Relaxed structures: amorphous La31Si30Hf21Y18 oxide

A learned potential made each cell by melting and quenching, and DFT then relaxed it at 0 K.

A cell of the glass, with its volume free (Hf8La11O65Si11Y7), relaxed in r2SCAN+rVV10:
102
Lattice="11.2855 0 0 0 11.2855 0 0 0 11.2855" pbc="T T T"
O 6.019 5.828 0.034
O 8.923 2.558 0.089
Hf 9.303 4.589 0.13
O 5.052 11.184 0.116
O 4.465 8.629 0.276
La 1.586 9.309 0.403
O 5.762 3.009 0.501
O 1.929 5.293 0.5
O 8.88 9.588 0.62
O 8.457 6.614 0.873
Si 2.178 1.632 1.22
O 2.47 11.271 1.251
Si 6.891 6.029 1.426
O 11.068 10.724 1.542
O 7.799 4.569 1.683
O 10.787 4.755 1.665
O 3.611 2.164 1.788
O 6.426 7.631 1.845
Si 4.941 8.278 1.795
Si 1.015 5.404 1.862
O 0.662 7.081 1.89
Si 9.623 10.12 1.951
Hf 4.556 0.279 2.088
O 1.1 1.87 2.397
O 5.662 5.331 2.424
Hf 6.179 3.317 2.487
O 3.705 7.626 2.57
O 5.216 9.682 2.623
O 10.015 8.716 2.844
O 6.081 1.215 2.856
O 8.737 10.964 3.013
O 1.814 4.887 3.164
Si 0.103 7.87 3.237
Y 0.989 11.138 3.368
O 7.831 2.979 3.648
O 1.261 8.967 3.588
O 3.263 11.262 3.734
La 7.458 8.856 3.828
O 4.697 3.433 3.916
La 9.264 4.784 3.851
O 7.901 6.462 4.028
La 3.988 5.728 4.099
La 2.775 2.405 4.338
O 11.03 6.75 4.342
Hf 7.519 1.135 4.479
Y 3.77 9.097 4.544
O 5.64 7.71 4.807
O 6.708 10.658 5.091
O 0.669 0.911 5.215
O 2.881 7.35 5.666
O 9.063 1.293 5.771
Hf 6.916 6.344 5.847
O 6.369 1.98 5.9
O 5.362 5.182 5.964
O 2.589 4.068 6.079
Y 0.911 6.754 6.223
O 8.323 4.917 6.264
O 8.315 8.199 6.252
O 11.054 8.799 6.44
O 3.606 1.55 6.51
O 4.297 9.724 6.52
Y 5.441 0.231 6.787
Si 0.617 0.692 6.785
Y 4.905 3.33 6.974
Si 9.734 8.068 7.017
Si 8.992 0.947 7.334
Si 1.783 3.642 7.424
O 10.168 6.577 7.398
O 1.582 10.826 7.4
O 0.97 2.159 7.514
O 0.622 4.784 7.533
O 10.496 0.194 7.552
O 6.267 7.148 7.66
O 7.772 0.006 7.861
La 3.873 7.969 7.86
Y 9.522 4.495 8.066
O 1.51 7.816 8.235
Y 7.321 9.088 8.165
O 9.082 2.231 8.346
O 9.569 8.908 8.484
Hf 0.338 9.507 8.533
O 5.111 1.372 8.714
O 2.789 3.595 8.691
O 5.682 4.038 8.948
La 2.898 0.961 8.966
O 5.56 9.621 9.22
Hf 6.323 5.95 9.367
O 4.248 6.233 9.443
O 8.038 4.686 9.696
La 0.922 5.944 9.748
O 7.575 7.666 9.785
O 3.145 9.928 9.87
O 0.666 10.904 9.933
La 6.934 2.259 9.955
O 10.829 3.877 10.003
O 10.083 6.168 10.276
La 10.758 1.669 10.411
O 0.034 8.381 10.364
Si 4.652 9.892 10.509
Hf 9.223 7.895 10.794
La 4.014 4.304 10.902
O 1.897 2.134 11.007

A cell of the glass, with its volume free (Hf8La12O65Si11Y6), relaxed in r2SCAN+rVV10:
102
Lattice="11.2637 0 0 0 11.2637 0 0 0 11.2637" pbc="T T T"
O 9.424 0.759 0.02
O 9.884 3.559 0.129
O 8.963 9.433 0.102
O 6.373 7.863 0.284
O 3.172 2.745 0.403
O 0.853 1.221 0.591
Y 3.928 4.777 0.672
La 7.4 3.35 0.827
O 2.771 6.694 1.011
O 7.98 5.837 1.131
O 11.075 10.049 1.146
O 10.91 7.207 1.156
Y 4.634 1.281 1.385
O 5.591 10.262 1.399
Hf 10.604 2.337 1.544
Si 6.872 6.932 1.536
Y 4.244 8.374 1.546
O 2.325 9.355 1.52
O 5.387 3.385 1.926
Hf 1.411 11.003 2.066
O 6.823 1.049 2.167
O 5.467 6.347 2.153
Y 9.681 8.611 2.164
La 1.106 5.841 2.444
O 0.409 3.638 2.502
O 8.924 2.688 2.607
O 7.515 7.976 2.728
O 2.938 0.803 2.771
O 3.013 4.446 2.957
O 8.689 10.666 2.971
O 11.163 0.885 3.107
Hf 6.661 10.293 3.163
O 4.957 9.161 3.641
O 0.628 9.777 3.728
Hf 7.698 1.804 3.861
La 1.956 2.578 3.926
La 5.164 4.612 3.882
O 5.928 0.583 4.379
O 0.617 7.051 4.374
Hf 10.17 10.866 4.437
O 2.717 8.555 4.491
O 9.659 8.798 4.456
Si 1.117 8.548 4.725
O 7.009 3.359 4.81
Hf 8.042 7.691 5.014
Si 4.07 9.266 4.985
O 9.127 5.915 5.211
O 7.107 9.509 5.163
O 8.671 0.752 5.273
O 4.054 2.336 5.265
Si 4.77 0.904 5.5
O 3.818 5.685 5.526
O 6.326 6.437 5.535
O 3.833 10.806 5.489
O 0.148 0.545 5.878
O 1.315 2.961 6.174
O 4.605 8.333 6.223
Si 4.854 6.703 6.251
O 0.743 8.807 6.28
La 8.156 4.49 6.65
Si 0.179 1.963 6.754
La 10.979 6.52 6.765
O 5.607 0.91 6.891
O 9.97 2.635 6.915
O 8.62 7.752 6.922
Y 7.548 10.966 6.88
La 3.38 4.062 7.39
O 9.573 10.132 7.425
O 4.722 6.277 7.8
Y 0.556 10.417 7.804
O 1.458 5.337 7.866
Si 9.032 8.75 8.14
O 5.81 3.624 8.225
O 9.836 5.063 8.2
O 0.571 1.345 8.253
O 7.55 0.944 8.742
O 3.552 2.023 8.797
O 7.212 5.964 8.758
O 7.593 9.206 8.799
O 2.433 10.009 8.829
Hf 5.555 1.594 8.862
O 10.194 7.929 8.915
La 9.775 2.36 9.31
Si 6.545 4.606 9.341
La 5.694 7.749 9.272
O 5.112 10.699 9.26
Si 1.464 4.959 9.466
O 0.894 3.441 9.749
O 7.858 3.729 9.757
O 3.042 4.88 9.817
Si 3.64 10.267 9.859
O 11.088 10.371 9.884
Hf 2.145 1.882 10.306
La 9.513 5.923 10.337
O 0.625 6.049 10.285
O 3.865 8.783 10.551
O 5.724 4.926 10.675
O 5.937 1.665 10.829
La 7.121 10.759 10.867
O 3.213 0.144 10.956
La 1.268 8.251 10.955
Si 10.16 10.555 11.163

A cell of the glass, with its volume free (Hf7La11O63Si11Y7), relaxed in r2SCAN+rVV10:
99
Lattice="11.0839 0 0 0 11.0839 0 0 0 11.0839" pbc="T T T"
Hf 7.959 1.266 0.097
Y 4.784 5.31 0.218
O 8.465 6.257 0.407
Si 9.788 7.233 0.398
Si 4.482 8.267 0.396
La 4.478 0.462 0.562
O 9.871 1.743 0.601
O 5.187 3.117 0.729
O 7.922 3.531 1.023
Si 2.516 3.264 1.116
O 0.912 3.598 1.161
O 5.447 9.334 1.238
O 4.122 7.205 1.564
O 8.194 10.539 1.639
O 6.499 1.201 1.743
O 3.182 4.623 1.654
O 2.94 1.916 1.841
O 10.19 7.753 1.843
La 1.531 6.251 1.881
O 6.126 5.289 1.958
Hf 6.261 3.211 2.397
O 1.838 8.424 2.37
La 10.072 3.027 2.602
O 7.298 7.561 2.799
Si 7.505 0.369 2.937
O 3.011 10.641 3.023
Si 6.847 6.045 3.197
Y 9.068 8.759 3.364
O 7.842 2.007 3.463
O 0.286 4.844 3.488
La 5.092 8.581 3.459
Si 1.983 9.51 3.518
O 0.438 1.693 3.641
O 7.914 4.902 3.641
O 6.244 10.647 3.713
O 5.023 3.261 4.031
O 8.661 10.829 4.076
La 2.858 1.61 4.217
O 0.561 9.694 4.299
O 5.687 6.323 4.361
O 2.267 6.232 4.464
Si 1.21 5.031 4.777
O 9.95 7.386 4.862
O 2.964 8.952 4.883
Y 10.498 0.439 5.035
O 2.169 3.761 5.232
Y 4.273 4.942 5.333
O 7.77 8.604 5.548
La 7.962 3.89 5.748
O 4.198 0.156 5.786
O 9.729 2.255 5.94
La 6.78 10.785 6.025
O 0.358 5.329 6.148
Si 8.876 7.551 6.068
La 1.099 7.779 6.138
O 1.259 0.909 6.169
Si 3.724 9.761 6.185
O 5.086 8.902 6.429
O 8.184 6.241 6.757
Y 0.546 3.105 6.878
O 5.949 4.527 6.939
O 9.05 10.937 7.008
O 7.067 2.011 7.118
O 3.611 6.252 7.097
O 9.898 8.074 7.274
O 2.595 9.675 7.349
O 9.367 3.758 7.784
La 5.955 7.061 7.833
O 2.537 2.373 7.876
Hf 1.517 0.284 8.021
Hf 8.908 1.718 8.021
O 1.224 7.069 8.331
O 11.012 1.6 8.492
La 10.138 5.797 8.51
O 7.448 8.811 8.622
Hf 9.309 9.636 8.554
Hf 6.078 3.401 8.657
O 0.944 4.372 8.74
Hf 2.618 5.542 8.716
O 0.29 9.926 8.68
O 4.431 4.615 9.15
O 4.813 1.94 9.235
Si 3.229 2.135 9.299
O 8.89 0.19 9.629
O 7.694 2.459 9.573
O 2.588 0.668 9.744
O 6.934 4.917 9.917
La 1.395 8.484 10.172
Y 0.11 2.867 10.348
O 9.628 4.343 10.361
O 2.828 6.458 10.441
O 5.509 7.578 10.383
O 9.469 8.464 10.424
O 2.638 3.091 10.52
O 6.441 11.08 10.516
O 3.411 9.281 10.831
O 0.049 6.547 10.885
Y 7.217 9.178 10.926
Si 8.177 4.684 10.976

A cell of the glass, with its volume free (Hf8La12O65Si11Y6), relaxed in r2SCAN+rVV10:
102
Lattice="11.2712 0 0 0 11.2712 0 0 0 11.2712" pbc="T T T"
O 1.108 0.747 0.027
O 7.191 1.617 0.133
O 7.071 7.432 0.1
O 11.172 7.719 0.194
O 8.642 9.563 0.253
O 1.987 4.171 0.618
La 11.21 2.825 0.67
O 2.57 6.733 0.725
O 5.96 9.919 0.716
Hf 5.581 0.569 0.825
La 4.635 7.714 0.788
O 9.535 0.953 1.427
Si 8.109 1.707 1.524
O 8.305 3.308 1.735
O 0.251 9.711 1.734
La 2.375 11.12 1.714
Hf 6.69 4.678 1.762
Si 11.262 8.097 1.78
O 4.826 5.677 1.992
Y 7.772 8.457 2.053
Hf 2.342 5.445 2.254
O 4.398 1.093 2.386
O 9.794 7.762 2.385
O 7.031 0.964 2.522
O 0.703 1.655 2.642
O 0.515 4.544 2.744
O 7.63 6.048 2.812
O 0.957 7.215 2.784
O 3.473 8.967 2.917
O 2.85 3.568 3.245
O 5.869 8.133 3.199
O 5.919 3.685 3.255
O 8.15 9.889 3.692
La 10.403 10.963 3.671
Hf 4.42 2.462 3.8
La 10.139 5.908 3.937
O 1.54 10.604 3.892
Si 4.7 8.976 3.975
Hf 0.958 2.987 4.096
O 2.981 5.954 4.263
Hf 7.074 0.062 4.426
La 5.758 6.065 4.407
O 5.175 10.458 4.425
O 8.747 1.075 4.694
O 2.985 1.376 4.901
O 10.47 3.78 4.876
La 1.768 8.287 4.979
Si 1.773 0.296 5.179
O 0.437 1.225 5.337
O 5.723 1.677 5.286
O 10.891 9.275 5.251
O 4.383 8.164 5.38
O 4.438 4.135 5.552
Si 3 4.981 5.591
O 1.77 3.963 5.789
O 8.611 6.528 5.752
O 0.168 6.604 5.867
Y 9.089 2.652 5.987
O 7.393 4.181 6.044
O 2.365 10.53 6.262
Y 4.407 0.033 6.5
O 6.931 10.827 6.536
Si 7.765 5.611 6.808
O 6.321 6.363 6.846
Hf 5.622 3.005 6.892
O 2.992 5.94 6.883
La 9.885 8.236 6.933
O 9.335 0.302 7.615
O 4.196 1.935 7.629
O 7.346 1.926 7.619
La 0.446 5.005 7.603
O 10.404 2.728 7.748
Si 7.674 0.301 7.775
Y 4.562 7.106 7.819
O 8.629 5.314 8.152
Si 10.49 1.252 8.44
O 2.851 8.356 8.453
O 0.526 0.351 8.613
O 5.926 4.116 8.562
O 3.799 10.809 8.582
O 11.072 7.117 8.729
O 8.366 8.365 8.889
O 7.218 11.017 9.205
O 1.965 5.466 9.443
Si 3.684 9.438 9.369
Y 2.537 1.156 9.463
O 5.196 8.782 9.454
O 1.386 3.035 9.645
La 8.171 3.247 9.693
O 4.74 6.171 9.811
O 9.833 1.494 9.937
Si 5.201 4.646 9.918
Y 1.597 7.454 10.114
O 3.898 3.694 10.175
Hf 7.142 9.219 10.193
Si 2.334 4.166 10.31
La 9.282 6.666 10.302
O 9.784 4.451 10.691
O 2.912 9.344 10.808
La 10.523 10.663 10.927
O 6.377 4.401 11.027
O 3.963 0.752 11.077

A cell of the glass, with its volume free (Hf8La11O65Si11Y7), relaxed in r2SCAN+rVV10:
102
Lattice="11.1491 0 0 0 11.1491 0 0 0 11.1491" pbc="T T T"
O 6.624 0.937 0.093
O 4.136 2.299 0.137
Hf 0.955 7.085 0.252
Si 0.243 1.009 0.533
O 0.18 5.267 0.629
Y 6.247 3.106 0.67
O 9.87 0.44 0.774
O 8.089 5.423 0.765
O 2.759 6.127 0.945
O 7.675 9.296 1.134
O 0.254 2.518 1.228
Hf 9.678 4.177 1.187
O 8.247 2.723 1.348
O 1.146 0.008 1.44
La 2.332 3.789 1.361
O 4.528 10.91 1.42
O 5.299 7.224 1.518
La 10.152 9.559 1.848
Y 7.351 6.89 2.221
Y 6.668 11.115 2.154
O 1.034 7.764 2.416
O 5.858 2.202 2.724
Y 3.453 7.072 2.76
Y 2.846 10.912 2.801
O 9.45 7.31 2.859
O 2.863 1.997 3.037
O 9.838 3.818 3.157
O 6.957 4.945 3.323
O 8.287 0.605 3.443
O 3.917 9.066 3.505
Y 7.991 2.823 3.628
O 1.379 4.215 3.605
O 4.042 4.729 3.586
La 0.266 2.094 3.814
O 6.594 9.651 3.909
Hf 4.489 2.446 4.097
Hf 11.008 7.272 4.064
O 5.63 7.233 4.205
Si 5.292 8.824 4.337
O 1.117 10.847 4.268
O 10.202 9.265 4.366
Si 2.597 4.799 4.455
O 4.392 0.522 4.666
O 2.241 6.353 4.693
Hf 5.99 5.323 4.969
O 9.523 2.006 5.309
Si 0.318 9.889 5.287
O 6.05 3.174 5.393
O 10.171 6.15 5.516
La 8.383 10.715 5.535
O 3.141 3.668 5.568
O 0.972 8.426 5.593
O 4.858 9.295 5.869
O 1.144 2.073 5.966
O 7.52 5.872 6.081
Si 4.432 10.92 6.136
O 4.466 6.065 6.286
Si 9.068 5.648 6.567
O 10.821 10.626 6.575
Si 1.933 3.271 6.661
O 5.843 0.278 6.822
Si 9.441 2.439 6.861
O 9.048 4.027 6.91
O 1.21 4.696 6.91
O 3.06 11.016 6.887
O 8.186 9.03 7.092
La 2.048 7.04 7.205
O 8.149 1.5 7.335
Hf 6.243 2.235 7.63
O 5.224 3.989 7.781
Si 4.769 5.541 7.769
La 6.188 8.773 7.931
Y 1.257 0.599 7.985
O 10.553 2.173 7.982
O 2.501 2.661 8.041
O 9.342 6.279 8.049
O 5.863 6.488 8.478
O 3.601 8.387 8.587
O 1.149 9.425 8.616
O 3.429 5.482 8.671
La 9.99 8.538 8.797
O 4.881 1.609 8.923
La 0.309 4.332 9.198
O 7.13 2.958 9.312
O 0.807 6.7 9.345
Hf 3.898 3.395 9.513
Si 2.541 9.305 9.467
La 7.722 5.288 9.605
O 3.054 10.813 9.737
O 8.438 10.17 9.793
La 8.831 1.436 10.02
O 7.574 7.768 10.04
O 0.438 1.081 10.088
O 5.84 9.67 10.224
O 2.163 3.802 10.331
O 9.535 3.771 10.287
O 5.223 4.647 10.584
La 4.456 6.969 10.621
Hf 4.722 0.372 10.686
Si 7.404 9.264 10.669
O 2.448 8.491 10.888
O 10.548 8.331 11.132

A cell of the glass, with its volume free (Hf7La11O63Si11Y7), relaxed in r2SCAN+rVV10:
99
Lattice="11.1787 0 0 0 11.1787 0 0 0 11.1787" pbc="T T T"
O 7.192 0.671 0.122
O 8.181 3.32 0.056
Hf 5.32 11.001 0.122
Y 1.3 3.107 0.188
Y 4.6 7.849 0.435
O 3.425 10.166 0.39
O 1.107 1.011 0.621
Y 4.833 4.357 0.656
La 1.01 7.313 1.009
O 0.356 9.753 1.054
O 10.553 3.724 1.212
Si 0.465 0.044 1.717
O 2.966 3.433 1.711
Y 9.268 9.464 1.687
O 5.512 9.339 1.812
La 8.302 2.068 1.918
O 5.237 6.122 1.956
O 5.076 0.621 2.07
O 2.996 8.023 2.119
O 10.145 0.443 2.181
O 5.853 3.139 2.188
O 10.396 7.711 2.548
O 7.676 10.666 2.64
O 8.282 4.876 2.703
O 1.244 5.724 2.664
O 7.53 8.112 2.847
Si 5.305 1.879 3.03
Hf 6.915 6.197 2.986
Si 6.622 9.512 2.971
La 3.433 10.142 3.002
O 1.338 0.034 3.089
Si 2.791 3.201 3.329
La 10.571 4.69 3.435
O 3.83 1.963 3.759
O 1.257 2.875 3.755
La 2.981 6.556 3.948
Si 10.675 7.977 4.126
O 9.541 2.372 4.154
O 3.536 4.347 4.196
O 6.389 1.777 4.287
O 9.789 9.4 4.312
O 5.766 9.605 4.36
Y 0.133 1.146 4.499
O 1.016 8.317 4.587
O 6.039 6.094 4.74
O 10.071 6.709 4.941
O 3.396 10.82 5.363
O 8.067 11.125 5.526
La 5.425 3.909 5.625
Hf 8.202 2.103 5.679
Si 8.906 9.744 5.66
O 7.864 4.051 5.826
O 1.547 5.792 5.775
O 3.604 7.754 5.922
Y 5.751 7.957 6.04
Y 5.631 0.138 6.053
O 8.073 8.473 6.157
O 1.309 1.141 6.385
Si 2.711 0.316 6.665
O 10.168 10.137 6.706
La 8.893 5.959 6.872
La 1.684 8.168 6.877
O 9.809 1.632 6.958
O 6.656 1.915 7.007
Si 1.398 4.881 7.057
O 3.893 1.366 7.161
O 11.051 4.277 7.171
O 5.79 9.69 7.326
O 2.226 3.534 7.451
O 4.864 4.282 7.733
O 6.629 6.698 7.68
O 2.359 10.313 7.743
Si 9.842 0.152 7.789
Hf 0.515 2.385 8.071
O 1.834 5.955 8.284
O 9.463 7.558 8.485
O 8.445 11.093 8.515
O 11.079 0.447 8.761
Hf 3.911 2.67 8.813
La 7.381 8.96 8.846
O 8.213 4.686 8.991
Hf 6.263 5.196 8.979
O 2.044 1.918 9.399
La 7.411 1.948 9.46
O 10.729 3.117 9.669
O 4.739 1.065 9.832
O 0.438 8.349 9.821
Si 2.214 5.624 9.853
O 5.604 3.447 9.966
Si 10.063 7.862 9.96
O 3.13 4.271 10.109
La 1.715 10.575 10.072
O 5.771 9.286 10.384
O 2.906 6.899 10.538
O 5.692 6.144 10.556
Hf 9.685 4.494 10.691
O 0.87 5.253 10.669
O 9.107 8.974 10.713
O 9.843 6.532 10.916
